Relaxed crystal structures

Hf2Fe2Be15 (R-3m), relaxed in r2SCAN:
{"group": "R-3m", "cell": {"a": 7.6, "c": 10.921}, "sites": [["Hf", "6c", 0, 0, 0.3429], ["Fe", "6c", 0, 0, 0.1009], ["Be", "9d", 0.5, 0, 0.5], ["Be", "18f", 0.2853, 0, 0], ["Be", "18h", 0.5016, 0.4984, 0.1564]]}

Fe2Be17 (R-3m), relaxed in r2SCAN:
{"group": "R-3m", "cell": {"a": 4.099, "c": 31.935}, "sites": [["Fe", "6c", 0, 0, 0.3978], ["Be", "6c", 0, 0, 0.0424], ["Be", "6c", 0, 0, 0.2803], ["Be", "6c", 0, 0, 0.4666], ["Be", "6c", 0, 0, 0.166], ["Be", "9e", 0.5, 0, 0], ["Be", "18h", 0.8342, 0.1658, 0.1054]]}

Fe2Be15Al2 (R-3m), relaxed in r2SCAN:
{"group": "R-3m", "cell": {"a": 4.179, "c": 32.445}, "sites": [["Fe", "6c", 0, 0, 0.3993], ["Al", "6c", 0, 0, 0.0432], ["Be", "6c", 0, 0, 0.279], ["Be", "6c", 0, 0, 0.4667], ["Be", "6c", 0, 0, 0.1663], ["Be", "9e", 0.5, 0, 0], ["Be", "18h", 0.8329, 0.1671, 0.1075]]}

FeB4N4 (R-3m), relaxed in r2SCAN:
{"group": "R-3m", "cell": {"a": 2.557, "c": 95.818}, "sites": [["Fe", "3b", 0, 0, 0.5], ["Fe", "6c", 0, 0, 0.144], ["B", "6c", 0, 0, 0.0094], ["B", "6c", 0, 0, 0.3643], ["B", "6c", 0, 0, 0.7194], ["B", "6c", 0, 0, 0.0745], ["B", "6c", 0, 0, 0.4297], ["B", "6c", 0, 0, 0.7849], ["N", "6c", 0, 0, 0.3476], ["N", "6c", 0, 0, 0.7029], ["N", "6c", 0, 0, 0.058], ["N", "6c", 0, 0, 0.4131], ["N", "6c", 0, 0, 0.7682], ["N", "6c", 0, 0, 0.1233]]}

Fe2Be15B2 (R-3m), relaxed in r2SCAN:
{"group": "R-3m", "cell": {"a": 4.024, "c": 31.004}, "sites": [["Fe", "6c", 0, 0, 0.3967], ["Be", "6c", 0, 0, 0.0399], ["B", "6c", 0, 0, 0.2814], ["Be", "6c", 0, 0, 0.4664], ["Be", "6c", 0, 0, 0.1665], ["Be", "9e", 0.5, 0, 0], ["Be", "18h", 0.8331, 0.1669, 0.1023]]}

Fe4Be23B4 (R-3m), relaxed in r2SCAN:
{"group": "R-3m", "cell": {"a": 4.008, "c": 50.486}, "sites": [["Fe", "6c", 0, 0, 0.7048], ["Fe", "6c", 0, 0, 0.4366], ["B", "6c", 0, 0, 0.3658], ["B", "6c", 0, 0, 0.0954], ["Be", "6c", 0, 0, 0.0263], ["Be", "6c", 0, 0, 0.7535], ["Be", "6c", 0, 0, 0.4793], ["Be", "6c", 0, 0, 0.1667], ["Be", "9e", 0.5, 0, 0], ["Be", "18h", 0.1677, 0.8323, 0.0639], ["Be", "18h", 0.8333, 0.1667, 0.1265]]}

Fe2Be13B4 (R-3m), relaxed in r2SCAN:
{"group": "R-3m", "cell": {"a": 4.054, "c": 29.647}, "sites": [["Fe", "6c", 0, 0, 0.4014], ["Be", "6c", 0, 0, 0.0413], ["B", "6c", 0, 0, 0.2799], ["B", "6c", 0, 0, 0.4706], ["Be", "6c", 0, 0, 0.1664], ["Be", "9e", 0.5, 0, 0], ["Be", "18h", 0.8326, 0.1674, 0.1057]]}

Fe2Be13B (R-3m), relaxed in r2SCAN:
{"group": "R-3m", "cell": {"a": 4.067, "c": 53.135}, "sites": [["Fe", "6c", 0, 0, 0.7036], ["Fe", "6c", 0, 0, 0.8256], ["B", "6c", 0, 0, 0.3635], ["Be", "3b", 0, 0, 0.5], ["Be", "6c", 0, 0, 0.0232], ["Be", "6c", 0, 0, 0.7441], ["Be", "6c", 0, 0, 0.7835], ["Be", "6c", 0, 0, 0.0972], ["Be", "6c", 0, 0, 0.4306], ["Be", "9e", 0.5, 0, 0], ["Be", "18h", 0.167, 0.833, 0.0596], ["Be", "18h", 0.1654, 0.8346, 0.1343]]}

Fe6Be27B4 (R-3m), relaxed in r2SCAN:
{"group": "R-3m", "cell": {"a": 4.062, "c": 60.499}, "sites": [["Fe", "6c", 0, 0, 0.674], ["Fe", "6c", 0, 0, 0.7155], ["Fe", "6c", 0, 0, 0.447], ["B", "6c", 0, 0, 0.3879], ["B", "6c", 0, 0, 0.7745], ["Be", "3a", 0, 0, 0], ["Be", "6c", 0, 0, 0.0607], ["Be", "6c", 0, 0, 0.1018], ["Be", "6c", 0, 0, 0.4827], ["Be", "6c", 0, 0, 0.1666], ["Be", "18h", 0.1682, 0.8318, 0.0287], ["Be", "18h", 0.4997, 0.5003, 0.0813], ["Be", "18h", 0.8331, 0.1669, 0.1336]]}

Fe4Be21B3 (R-3m), relaxed in r2SCAN:
{"group": "R-3m", "cell": {"a": 4.049, "c": 91.517}, "sites": [["Fe", "6c", 0, 0, 0.3382], ["Fe", "6c", 0, 0, 0.3657], ["Fe", "6c", 0, 0, 0.7419], ["Fe", "6c", 0, 0, 0.8119], ["B", "6c", 0, 0, 0.7028], ["B", "6c", 0, 0, 0.4047], ["B", "6c", 0, 0, 0.1491], ["Be", "3a", 0, 0, 0], ["Be", "6c", 0, 0, 0.0402], ["Be", "6c", 0, 0, 0.0674], ["Be", "6c", 0, 0, 0.7655], ["Be", "6c", 0, 0, 0.1102], ["Be", "6c", 0, 0, 0.4436], ["Be", "6c", 0, 0, 0.7883], ["Be", "6c", 0, 0, 0.4865], ["Be", "9d", 0.5, 0, 0.5], ["Be", "18h", 0.8318, 0.1682, 0.019], ["Be", "18h", 0.5003, 0.4997, 0.0538], ["Be", "18h", 0.1669, 0.8331, 0.0884], ["Be", "18h", 0.1665, 0.8335, 0.1321]]}
